Relaxed structures: amorphous SiO2/HfO2 with an oxide layer of 50% Pr and 50% V

Each slab has the added oxide between SiO2 below and HfO2 above. Learned potentials melted, quenched and relaxed it. DFT then relaxed only its middle, for up to 12 steps.

A slab (Hf24O112Pr4Si24V4), relaxed in r2SCAN:
168
Lattice="10.5 0 0 0 10.5 0 0 0 30" pbc="T T F"
O 0.84 8.941 5.326
O 9.098 7.178 5.568
O 5.346 7.885 5.645
O 3.725 9.862 5.589
O 8.989 4.465 5.83
O 6.382 10.398 5.78
O 1.665 0.791 5.893
O 8.192 1.866 5.986
O 4.191 5.452 6.021
O 6.791 5.821 6.046
Si 2.143 9.735 6.03
O 2.261 3.598 6.057
Si 9.937 8.491 6.105
Si 5.168 9.394 6.213
O 8.937 9.77 6.194
Si 8.383 5.905 6.315
Si 5.375 6.476 6.444
Si 7.77 0.373 6.494
Si 1.586 2.216 6.655
Si 9.028 3.075 6.682
Si 2.922 4.879 6.849
O 0.037 2.566 6.861
O 1.899 6.135 7.088
O 2.336 8.826 7.391
O 10.449 7.977 7.559
O 5.347 9.317 7.841
O 8.534 5.994 7.94
Si 1.474 7.513 7.868
O 2.355 1.893 8.041
O 5.153 6.781 8.041
O 7.542 0.557 8.089
O 8.458 3.424 8.18
O 3.437 4.273 8.28
Si 5.214 8.133 8.956
Si 2.932 2.97 9.095
Si 8.52 4.809 9.05
O 1.561 7.192 9.427
Si 7.511 0.553 9.701
O 3.837 8.427 9.733
O 9.97 4.862 9.765
O 4.037 2.125 9.916
O 7.28 4.984 10.029
O 5.94 0.195 10.107
O 1.786 3.537 10.124
O 6.385 8.036 10.082
O 7.621 2.019 10.431
O 8.682 10.131 10.358
Si 4.751 1.021 10.84
Si 0.554 4.336 10.825
Si 1.084 7.295 10.951
O 10.181 8.055 11.101
Si 3.623 8.758 11.284
O 4.971 4.982 11.393
Si 9.909 9.673 11.39
O 0.766 10.476 11.389
Si 6.553 5.087 11.482
O 1.167 5.743 11.514
O 3.7 10.405 11.463
Si 6.34 7.94 11.73
O 2.238 8.104 11.811
Si 7.052 2.298 11.923
O 10.293 3.491 11.951
O 5.438 1.865 12.059
O 4.752 7.975 12.124
O 6.992 6.526 12.151
O 7.191 3.833 12.341
O 6.931 9.213 12.504
O 7.672 1.268 12.986
Pr 3.391 5.08 13.001
O 9.357 9.702 12.952
O 2.023 3.227 13.204
Si 0.418 3.077 13.431
Si 7.89 10.193 13.389
Pr 1.86 0.337 13.479
O 0.093 1.589 13.897
O 4.271 9.984 14.326
O 4.818 4.035 14.467
O 10.209 4.056 14.54
O 3.907 6.823 14.711
O 1.948 8.966 14.917
O 7.452 10.239 14.928
Pr 5.575 1.849 15.027
V 3.585 8.635 15.158
O 7.864 2.695 15.523
O 3.114 1.797 15.703
O 6.652 5.926 15.723
V 9.346 3.327 15.937
Hf 4.794 5.443 15.929
O 2.602 4.44 16.142
O 10.326 2.227 16.82
O 7.157 8.397 16.786
O 4.01 8.717 16.764
V 7.546 10.061 16.775
V 3.026 3.015 16.857
O 9.059 4.67 16.945
Hf 8.122 6.45 16.946
O 6.181 0.782 17.018
O 4.763 3.371 17.145
O 9.095 10.463 17.149
O 9.682 7.607 17.269
O 4.719 5.911 17.887
O 2.087 2.528 18.363
Hf 0.282 1.098 18.478
Pr 5.351 8.15 18.644
O 1.588 9.864 18.586
O 7.134 6.182 18.653
O 1.425 6.695 18.73
O 6.981 2.984 18.844
Hf 0.227 8.243 18.791
O 7.085 9.915 18.786
Hf 5.875 1.176 19.059
Hf 5.435 4.42 19.099
O 4.414 10.358 19.465
O 9.815 10.153 19.57
O 9.821 2.224 19.697
O 4.552 2.57 19.77
O 3.766 4.86 20.113
O 9.209 7.836 20.117
O 3.729 7.924 20.209
Hf 2.691 9.761 20.315
Hf 2.63 3.036 20.365
Hf 8.255 3.086 20.409
O 9.189 4.79 20.425
Hf 2.413 6.384 20.352
Hf 8.012 6.308 20.48
Hf 8.137 9.648 20.451
O 7.036 1.085 20.79
O 1.793 1.152 20.755
O 6.563 4.691 20.849
O 1.438 4.569 20.923
O 6.745 8.108 20.859
O 1.313 8.226 20.882
O 2.644 2.885 22.527
O 7.893 2.896 22.519
O 2.646 6.391 22.526
O 7.896 6.382 22.518
O 2.642 9.887 22.526
O 7.891 9.884 22.518
O 0.119 2.889 22.713
O 5.367 2.889 22.713
O 0.122 6.39 22.718
O 5.37 6.388 22.711
O 0.116 9.889 22.712
O 5.365 9.889 22.714
Hf 1.236 1.139 23.009
Hf 6.482 1.139 23.002
Hf 1.239 4.639 23.009
Hf 6.49 4.638 23.004
Hf 1.238 8.14 23.011
Hf 6.485 8.139 23.001
Hf 3.904 2.887 24.109
Hf 9.151 2.888 24.102
Hf 3.906 6.387 24.107
Hf 9.151 6.386 24.105
Hf 3.901 9.887 24.11
Hf 9.149 9.887 24.102
O 2.61 1.137 24.481
O 5.052 1.138 24.534
O 7.859 1.14 24.467
O 10.299 1.138 24.531
O 2.615 4.64 24.479
O 5.057 4.638 24.532
O 7.862 4.64 24.48
O 10.304 4.636 24.533
O 2.612 8.14 24.482
O 5.055 8.137 24.53
O 7.861 8.136 24.471
O 10.301 8.14 24.534

A slab (Hf24O112Pr4Si24V4), relaxed in r2SCAN:
168
Lattice="10.5 0 0 0 10.5 0 0 0 30" pbc="T T F"
O 9.739 0.756 5.34
O 1.187 9.284 5.47
O 9.006 8.667 5.668
O 8.738 3.546 5.767
O 8.251 6.157 5.752
Si 10.173 9.781 5.927
O 2.245 6.961 6.127
O 3.973 8.956 6.069
O 6.047 0.08 6.185
Si 9.345 2.083 6.251
O 5.645 2.652 6.277
O 3.972 4.904 6.276
O 6.487 8.022 6.338
Si 2.411 8.58 6.342
Si 8.047 7.609 6.465
Si 8.325 4.835 6.689
Si 5.438 9.182 6.745
O 3.032 2.526 6.795
O 0.265 2.458 6.917
Si 4.377 3.445 6.909
Si 6.451 1.424 6.989
O 8.058 1.578 7.111
Si 2.793 5.747 7.055
Si 1.647 2.975 7.549
O 1.712 4.614 7.527
O 6.914 4.845 7.536
O 10.213 9.863 7.548
O 9.506 5.06 7.801
O 2.159 9.079 7.878
O 8.411 7.379 8.074
O 3.34 6.514 8.368
O 5.422 9.258 8.388
O 5.941 1.275 8.522
O 4.755 3.789 8.469
O 0.404 7.352 8.471
Si 0.667 8.96 8.492
Si 9.608 6.411 8.7
Si 6.05 4.673 8.917
O 1.731 2.239 8.979
Si 5.475 0.016 9.462
O 5.518 6.064 9.538
Si 3.974 6.431 9.84
O 0.388 9.409 10.003
O 6.974 4.045 10.105
O 10.491 3.584 10.329
O 9.591 6.059 10.272
O 4.3 0.613 10.372
Si 1.168 2.502 10.438
O 3.818 7.854 10.575
O 6.543 9.862 10.56
O 3.271 5.4 10.859
O 0.811 1.181 11.224
Si 10.109 4.867 11.242
O 2.365 3.104 11.376
Si 0.702 10.078 11.434
O 8.627 1.493 11.576
Si 7.22 4.408 11.672
O 2.285 9.707 11.688
Si 3.371 8.562 11.929
O 8.795 4.468 12.098
Si 2.499 4.625 12.063
O 0.94 5.198 12.121
O 6.48 5.771 12.071
Si 6.244 9.594 12.114
Pr 3.81 1.436 12.447
O 4.662 9.37 12.489
O 6.615 3.197 12.595
O 10.285 9.796 12.682
V 7.668 1.748 12.809
O 7.146 8.471 12.812
O 6.35 0.54 12.908
O 2.825 7.575 13.107
O 3.27 4.303 13.405
V 6.633 6.855 13.477
O 2.237 0.589 14.002
O 5.159 6.961 14.092
O 8.443 1.471 14.333
O 7.604 6.128 14.624
Si 2.73 7.961 14.68
Pr 0.04 0.189 14.769
O 1.243 8.498 15.024
O 4.369 1.338 15.053
O 3.74 9.2 15.163
Si 3.175 0.288 15.308
O 6.044 3.471 15.813
Pr 6.534 1.218 15.905
O 1.254 3.37 15.936
Pr 3.807 4.473 15.901
O 3.002 6.897 15.884
O 9.133 4.135 16.05
O 9.456 8.884 16.005
O 6.532 8.711 16.053
Hf 7.188 4.977 16.468
O 2.176 0.347 16.572
O 5.469 6.098 16.639
V 10.367 3.295 16.829
V 8.038 8.295 16.757
O 9.834 1.588 16.943
Hf 4.714 7.971 17.026
Hf 1.005 8.135 17.043
O 8.153 6.726 17.22
O 4.843 10.132 17.484
O 0.362 6.541 17.808
O 7.276 0.98 18.065
O 3.813 4.043 18.122
O 2.777 8.485 18.054
O 0.335 9.591 18.172
O 7.445 4.278 18.275
O 8.016 9.134 18.296
O 0.218 3.997 18.459
Hf 2.256 0.075 18.65
Hf 9.26 0.448 18.729
O 5.08 7.621 18.948
Hf 5.58 0.485 19.119
O 0.774 1.215 19.334
O 3.654 1.407 19.253
Hf 0.202 5.954 19.667
O 8.924 2.06 19.903
Hf 4.06 3.405 19.891
O 5.883 2.248 19.967
Hf 7.409 3.553 20.044
O 9.124 7.043 20.078
Hf 0.315 2.913 20.197
O 1.981 6.702 20.197
Hf 3.473 7.904 20.169
Hf 7.72 8.349 20.168
O 2.522 9.631 20.438
O 2.091 3.985 20.525
O 5.896 9.632 20.518
O 8.947 9.845 20.506
O 9.383 4.478 20.599
O 5.669 4.613 20.597
O 0.437 3.187 22.216
O 3.962 3.188 22.219
O 7.45 3.185 22.222
O 0.452 8.438 22.214
O 3.972 8.439 22.212
O 7.462 8.436 22.217
O 0.453 0.465 22.407
O 3.958 0.467 22.405
O 7.456 0.467 22.414
O 0.454 5.713 22.414
O 3.96 5.714 22.415
O 7.456 5.716 22.42
Hf 2.205 4.607 22.699
Hf 5.708 4.601 22.708
Hf 9.202 4.6 22.705
Hf 2.206 9.856 22.692
Hf 5.708 9.852 22.695
Hf 9.204 9.851 22.698
Hf 0.449 1.938 23.799
Hf 3.954 1.937 23.8
Hf 7.452 1.938 23.807
Hf 0.458 7.19 23.8
Hf 3.963 7.192 23.799
Hf 7.46 7.192 23.806
O 2.203 0.797 24.217
O 5.699 0.792 24.223
O 9.205 0.792 24.225
O 2.196 3.237 24.166
O 5.702 3.235 24.184
O 9.195 3.235 24.183
O 5.707 6.046 24.231
O 9.211 6.045 24.229
O 2.209 6.05 24.223
O 2.213 8.49 24.163
O 5.713 8.488 24.175
O 9.209 8.487 24.177

A slab (Hf24O112Pr4Si24V4), relaxed in r2SCAN:
168
Lattice="10.5 0 0 0 10.5 0 0 0 30" pbc="T T F"
O 8.508 2.124 5.521
O 8 7.351 5.531
O 0.157 7.94 5.488
O 2.84 7.321 5.571
O 0.565 1.267 5.675
O 5.411 6.386 5.736
O 2.162 9.77 5.685
O 5.884 2.443 5.76
O 3.276 1.653 5.891
O 7.429 4.682 5.889
O 9.048 9.944 5.886
Si 1.643 8.293 6.068
Si 9.2 8.319 6.137
Si 9.534 1 6.154
Si 7.337 3.072 6.194
Si 6.974 6.236 6.207
Si 1.981 0.748 6.3
Si 3.934 6.487 6.43
Si 4.66 1.943 6.71
O 3.195 5.057 6.655
O 4.979 0.571 7.526
O 9.196 7.953 7.74
O 1.437 8.235 7.665
O 9.583 1.3 7.757
O 7.467 2.858 7.802
O 4.41 3.12 7.799
O 7.012 6.582 7.808
O 1.915 0.639 7.946
Si 3.121 4.091 7.943
O 4.149 7.168 7.872
O 1.792 3.168 8.075
O 7.395 0.229 8.372
Si 8.22 1.629 8.56
Si 5.835 0.018 8.779
Si 8.152 7.243 8.769
Si 1.863 1.843 9.037
O 5.629 8.964 9.101
Si 1.704 8.302 9.247
O 3.264 4.953 9.258
Si 4.538 7.796 9.282
O 8.982 5.96 9.432
O 3.226 8.627 9.741
O 1.451 6.796 9.766
O 5.564 1.08 10.013
O 3.136 1.893 10.013
O 7.916 8.227 10.011
O 8.475 1.651 10.116
O 0.577 2.02 10.088
O 0.816 9.309 10.189
O 5.011 6.571 10.277
Si 4.146 5.184 10.574
Si 4.556 2.135 10.745
O 4.92 3.765 10.795
Si 9.362 5.368 10.907
Si 9.697 2.288 10.982
O 9.056 3.811 11.012
Si 1.603 6.321 11.314
O 0.387 5.308 11.469
Si 8.282 8.026 11.571
O 3.026 5.621 11.682
Si 0.667 9.076 11.804
O 8.578 6.457 11.875
O 9.524 9.006 12.053
O 1.321 7.646 12.205
O 4.487 1.706 12.278
O 9.626 1.622 12.428
O 7.008 8.574 12.403
O 1.385 10.172 12.742
O 5.77 5.846 13.649
Pr 8.274 0.314 13.692
V 6.413 7.404 13.735
Si 4.667 1.544 13.873
O 6.039 0.748 14.236
Si 2.065 10.225 14.239
O 3.518 0.448 14.335
O 7.875 7.296 14.544
O 5.39 8.293 14.649
O 2.4 8.644 14.601
O 4.549 2.927 14.673
O 9.501 9.384 15.133
O 1.119 0.42 15.297
O 2.988 6.077 15.557
Pr 5.149 4.807 15.662
O 9.657 5.723 15.758
O 7.469 3.769 15.893
V 2.476 7.59 15.976
O 8.192 0.954 16.109
Hf 9.05 7.752 16.132
Pr 5.518 10.005 16.312
Hf 10.058 0.394 16.551
V 8.449 4.954 16.627
O 0.811 7.751 16.629
O 7.31 6.169 16.847
O 3.798 8.238 16.899
O 7.433 8.775 16.98
O 0.036 2.218 17.097
O 5.143 1.44 17.58
Pr 7.364 2.339 17.906
O 8.939 4.305 18.225
O 9.176 7.253 18.241
O 10.025 9.738 18.239
O 5.414 3.979 18.323
O 2.269 3.767 18.616
O 2.242 6.546 18.561
O 5.561 6.691 18.62
O 2.306 1.268 18.65
O 2.241 9.055 18.721
Hf 3.952 2.5 18.824
Hf 0.575 7.797 18.79
Hf 7.231 7.819 18.764
O 5.549 9.312 18.809
Hf 0.618 2.399 18.938
Hf 3.861 7.715 19.021
O 9.11 1.607 19.219
O 6.718 0.977 19.957
Hf 5.694 5.075 20.048
Hf 2.124 5.137 20.075
Hf 9.066 5.059 20.14
O 0.311 6.221 20.12
Hf 9.387 10.397 20.121
O 4.196 0.886 20.241
O 7.486 6.279 20.161
Hf 2.279 10.366 20.15
V 5.621 10.336 20.277
O 3.905 6.155 20.405
O 7.595 9.062 20.416
O 0.606 0.967 20.481
O 0.375 3.749 20.512
O 7.414 3.774 20.533
O 4.064 3.601 20.565
O 0.421 8.93 20.561
O 3.928 8.929 20.665
O 2.211 4.844 22.221
O 9.21 4.845 22.216
O 5.708 4.851 22.218
O 2.212 10.092 22.22
O 5.709 10.1 22.216
O 9.206 10.096 22.217
O 2.209 2.315 22.412
O 5.708 2.323 22.411
O 9.21 2.318 22.413
O 2.209 7.565 22.414
O 5.709 7.573 22.417
O 9.209 7.568 22.407
Hf 0.46 3.432 22.702
Hf 3.958 3.436 22.702
Hf 7.459 3.436 22.699
Hf 0.459 8.681 22.699
Hf 3.957 8.684 22.704
Hf 7.46 8.686 22.7
Hf 2.208 0.846 23.804
Hf 5.708 0.85 23.801
Hf 9.207 0.847 23.802
Hf 2.208 6.096 23.805
Hf 5.708 6.099 23.805
Hf 9.208 6.098 23.799
O 0.459 1.993 24.231
O 3.958 1.995 24.228
O 7.457 1.997 24.226
O 0.459 4.802 24.173
O 3.96 4.803 24.177
O 7.459 4.804 24.173
O 0.456 7.244 24.228
O 3.957 7.245 24.232
O 7.462 7.246 24.227
O 0.457 10.052 24.171
O 3.96 10.053 24.177
O 7.459 10.054 24.175

A slab (Hf24O112Pr4Si24V4), relaxed in r2SCAN:
168
Lattice="10.5 0 0 0 10.5 0 0 0 30" pbc="T T F"
O 2.934 7.616 5.21
O 2.021 5.082 5.363
O 2.283 10.496 5.578
O 10.009 3.853 5.729
O 4.697 5.555 5.768
Si 3.159 6.142 5.894
O 1.854 2.555 5.983
O 7.084 4.106 5.984
Si 2.674 8.983 6.092
Si 1.091 3.98 6.162
O 6.705 0.15 6.342
O 4.266 1.364 6.55
O 9.384 10.019 6.539
Si 2.622 1.268 6.562
Si 8.585 3.684 6.575
Si 6.032 5.204 6.658
O 4.204 9.258 6.669
Si 5.177 0.056 6.949
O 8.49 2.088 6.919
O 6.965 6.523 6.911
O 1.292 8.655 6.923
Si 8.154 0.487 7.07
O 9.471 7.399 7.142
Si 10.236 8.835 7.335
O 2.877 6.383 7.481
O 1.141 4.42 7.728
O 8.774 4.814 7.756
Si 8.352 6.4 7.774
O 2.164 1.002 8.121
O 5.543 4.683 8.132
Si 2.068 5.465 8.544
O 5.476 10.496 8.512
O 8.065 0.122 8.648
O 10.206 9.215 8.915
O 8.127 6.712 9.315
O 3.226 4.794 9.42
Si 4.799 5.139 9.432
O 1.193 6.46 9.487
O 5.057 6.72 9.55
Si 2.416 1.232 9.73
Si 9.156 10.172 9.745
O 2.003 2.758 10.085
Si 5.144 10.418 10.088
O 3.923 0.953 10.194
O 9.778 1.011 10.46
O 4.899 8.921 10.73
O 1.62 0.291 10.812
O 5.281 4.385 10.777
Si 8.255 6.323 10.896
Si 5.388 7.387 10.981
O 8.381 9.473 10.996
O 6.291 0.513 11.057
Si 0.751 6.466 11.071
O 9.726 6.951 11.306
O 8.154 4.811 11.383
O 0.791 4.87 11.402
O 6.906 7.114 11.435
Si 1.703 3.565 11.478
Si 0.41 0.984 11.649
O 1.8 7.332 11.975
Si 7.326 10.202 12.004
Si 4.479 4.823 12.123
O 4.452 6.494 12.072
O 0.808 2.45 12.249
O 3.061 4.053 12.232
O 7.955 0.913 12.913
O 10.417 0.228 12.98
O 6.721 9.106 13.006
Pr 7.793 3.606 13.261
O 5.361 4.207 13.322
V 2.757 7.849 13.454
O 4.303 8.804 13.848
Si 9.214 0.703 13.994
O 8.817 5.293 14.228
O 1.738 8.923 14.211
Si 5.867 8.707 14.336
O 2.861 6.569 14.444
O 4.411 1.678 14.477
O 9.228 2.122 14.729
V 4.692 3.276 14.799
O 9.012 9.924 14.962
O 6.199 7.324 15.107
O 3.342 3.945 15.425
O 6.259 9.907 15.4
O 0.281 7.01 15.532
O 6.232 3.552 15.617
V 9.735 5.623 15.622
O 0.318 4.366 16.048
Hf 0.543 9.149 15.976
O 1.119 0.552 16.088
Pr 3.536 0.155 16.175
V 7.747 9.746 16.492
Pr 2.15 5.819 16.652
O 8.758 5.821 16.952
O 4.472 8.532 17.032
Hf 5.814 7.014 17.105
O 9.378 8.95 17.109
O 7.831 0.701 17.171
Pr 9.916 2.102 17.186
O 1.959 8.663 17.184
O 4.419 5.446 17.37
O 4.747 2.056 17.476
Hf 6.172 3.633 17.662
O 7.054 8.664 17.677
O 7.986 3.255 18.14
O 6.74 5.483 18.181
O 3.073 0.217 18.557
O 10.367 3.865 18.768
O 2.509 6.773 18.835
O 10.291 6.873 18.842
O 10.113 0.252 18.928
O 2.617 3.699 18.896
Hf 3.528 8.745 18.855
Hf 8.728 5.221 19.053
Hf 9.218 8.647 19.116
Hf 3.726 2.022 19.206
O 5.037 7.215 19.155
Hf 4.01 5.432 19.471
O 5.218 3.713 19.627
O 7.982 7.114 19.605
O 5.262 9.633 19.981
Hf 0.954 3.653 20.395
Hf 1.113 6.958 20.406
Hf 6.379 7.908 20.511
O 0.218 8.774 20.486
O 2.059 1.808 20.634
Hf 0.519 0.338 20.675
O 2.431 5.247 20.784
O 2.916 8.388 20.802
O 7.768 9.412 20.77
O 7.712 4.644 20.88
O 10.261 5.324 20.941
O 4.617 1.625 20.965
O 10.012 2.011 21.093
O 4.946 5.773 21.457
Hf 5.928 0.174 21.648
Hf 6.017 3.862 21.616
O 6.935 2.096 21.885
O 7.425 7.066 22.136
O 5.436 8.555 22.321
O 1.909 10.364 22.32
O 1.545 3.719 22.445
O 9.92 10.339 22.443
O 1.763 6.979 22.46
Hf 3.121 1.727 22.582
Hf 8.726 1.585 22.734
O 4.169 3.546 22.735
Hf 8.76 5.407 22.7
O 9.806 7.197 22.698
Hf 3.063 5.34 22.759
Hf 3.352 8.764 22.768
O 9.415 3.503 22.939
O 4.348 0.188 23.006
O 7.419 0 23.103
Hf 8.422 8.707 23.105
O 6.851 4.92 23.479
Hf 5.977 6.784 23.558
O 3.982 6.93 23.82
Hf 0.728 10.437 24.033
Hf 0.552 3.552 24.139
O 1.94 1.769 24.245
Hf 0.666 7.09 24.158
O 9.936 1.587 24.427
O 2.021 8.815 24.398
O 1.932 5.194 24.468
O 9.956 5.378 24.48
O 7.253 7.91 24.51
O 9.994 8.847 24.583

A slab (Hf24O112Pr4Si24V4), relaxed in r2SCAN:
168
Lattice="10.5 0 0 0 10.5 0 0 0 30" pbc="T T F"
O 0.076 7.246 5.236
O 2.615 6.814 5.412
O 3.907 4.44 5.816
O 7.717 6.801 5.765
O 5.443 2.107 5.902
O 1.752 9.341 5.878
O 6.523 4.466 5.953
Si 1.427 7.761 5.987
O 3.986 0.092 6.062
O 5.176 6.732 6.054
Si 3.738 6.014 6.244
Si 9.23 7.217 6.165
O 6.92 10.473 6.248
Si 5.208 3.607 6.379
O 9.103 8.836 6.351
Si 6.545 5.991 6.521
Si 5.449 0.635 6.582
Si 2.524 10.424 6.809
O 1.488 1.186 7.035
Si 8.323 10.082 7.019
O 9.348 0.839 7.221
O 10.342 3.313 7.249
O 9.539 5.99 7.209
O 1.266 7.563 7.604
Si 0.108 1.765 7.73
O 3.376 6.123 7.829
O 5.057 3.62 7.996
Si 10.142 4.735 8.03
O 5.37 0.556 8.201
O 6.45 5.825 8.172
O 2.964 9.984 8.328
O 7.96 9.428 8.445
O 1.083 5.178 8.64
Si 2.001 6.512 8.6
Si 5.653 4.68 9.059
Si 4.172 0.146 9.207
O 9.039 4.428 9.219
O 0.42 1.909 9.351
O 3.742 1.595 9.767
Si 8.387 9.075 9.942
O 4.24 4.447 10.012
O 2.267 7.009 10.079
O 6.693 4.458 10.233
O 9.543 7.964 10.255
O 7.021 8.406 10.435
O 4.704 9.675 10.381
Si 3.826 2.958 10.637
O 8.909 10.384 10.749
Si 0.743 2.558 10.846
Si 8.91 4.359 10.87
O 2.286 2.987 11.16
O 10.429 3.901 11.187
Si 5.698 8.75 11.265
O 8.729 5.82 11.541
O 5.138 2.738 11.644
O 5.088 7.303 11.595
Si 6.332 3.847 11.727
Si 2.131 7.037 11.688
Si 9.532 7.2 11.709
O 0.103 1.531 11.927
O 7.911 3.409 11.876
Si 9.721 0.219 12.134
O 0.569 6.869 12.132
O 2.701 8.5 12.094
O 3.092 5.943 12.441
O 6.269 9.455 12.619
O 0.269 9.602 12.643
O 5.764 5.029 12.691
Si 4.673 6.267 12.771
O 8.591 8 12.813
O 8.541 0.16 13.284
O 2.625 0.498 13.346
V 1.943 9.559 13.31
Si 7.69 9.259 13.409
O 4.859 6.864 14.252
O 2.124 8.776 14.816
O 7.367 8.922 14.944
Pr 6.944 6.547 15.439
O 6.664 4.247 15.597
O 3.256 1.981 15.719
O 3.128 4.894 15.825
O 0.832 3.288 15.966
Pr 3.257 7.204 16.076
V 2.472 3.414 16.255
O 8.299 2.223 16.504
Pr 7.203 0.094 16.663
O 1.04 6.756 16.796
V 6.913 3.2 16.872
O 5.65 2.007 17.033
O 8.824 6.681 17.024
O 5.451 7.133 16.981
Hf 3.784 0.944 17.388
Pr 0.005 1.564 17.398
O 5.03 9.862 17.362
O 9.227 10.087 17.448
O 2.028 10.466 17.547
V 10.275 6.844 17.825
O 2.59 3.049 18.015
O 7.018 4.069 18.317
Hf 5.373 8.202 18.633
O 3.334 8.196 18.83
O 10.386 8.208 18.953
O 7.687 0.963 19.074
O 0.118 5.688 19.18
O 7.089 8.985 19.332
O 3.589 0.662 19.409
O 0.116 2.938 19.362
O 3.311 5.513 19.371
O 6.725 6.496 19.411
O 0.28 0.314 19.506
Hf 2.068 9.729 19.513
Hf 8.918 9.845 19.463
Hf 1.72 4.345 19.591
Hf 6.753 4.614 20.268
O 5.43 2.95 20.454
Hf 3.457 6.866 20.81
O 5.089 8.089 20.751
Hf 7.092 1.598 20.854
Hf 0.289 1.729 20.94
O 8.068 3.278 20.887
Hf 10.467 7 20.883
O 1.741 8.137 20.86
Hf 3.847 1.822 21.006
O 2.107 2.962 20.974
Hf 7.131 7.545 21.029
O 8.986 8.436 21.061
O 8.92 0.602 21.34
O 8.576 5.901 21.303
O 1.914 0.437 21.37
O 1.619 5.608 21.355
O 5.332 5.588 21.442
O 5.355 0.537 21.469
O 3.543 1.646 23.05
O 7.049 1.642 23.048
O 0.055 6.894 23.031
O 3.538 6.894 23.032
O 7.049 6.888 23.029
O 0.052 1.646 23.05
O 0.051 4.364 23.243
O 3.55 4.365 23.243
O 7.05 4.359 23.234
O 0.053 9.618 23.233
O 3.549 9.619 23.233
O 7.051 9.614 23.227
Hf 1.801 0.237 23.531
Hf 5.301 0.232 23.525
Hf 8.802 0.231 23.526
Hf 1.8 5.481 23.522
Hf 5.301 5.476 23.517
Hf 8.8 5.475 23.517
Hf 0.05 2.894 24.637
Hf 3.55 2.895 24.637
Hf 7.05 2.893 24.634
Hf 0.052 8.142 24.618
Hf 3.549 8.143 24.619
Hf 7.051 8.14 24.613
O 1.8 1.599 25.013
O 5.301 1.596 25.003
O 8.8 1.594 25.006
O 1.799 6.849 24.996
O 5.299 6.847 24.983
O 8.802 6.844 24.985
O 1.801 9.291 25.05
O 5.303 9.287 25.045
O 8.799 9.285 25.043
O 1.8 4.044 25.056
O 5.304 4.041 25.056
O 8.797 4.04 25.055
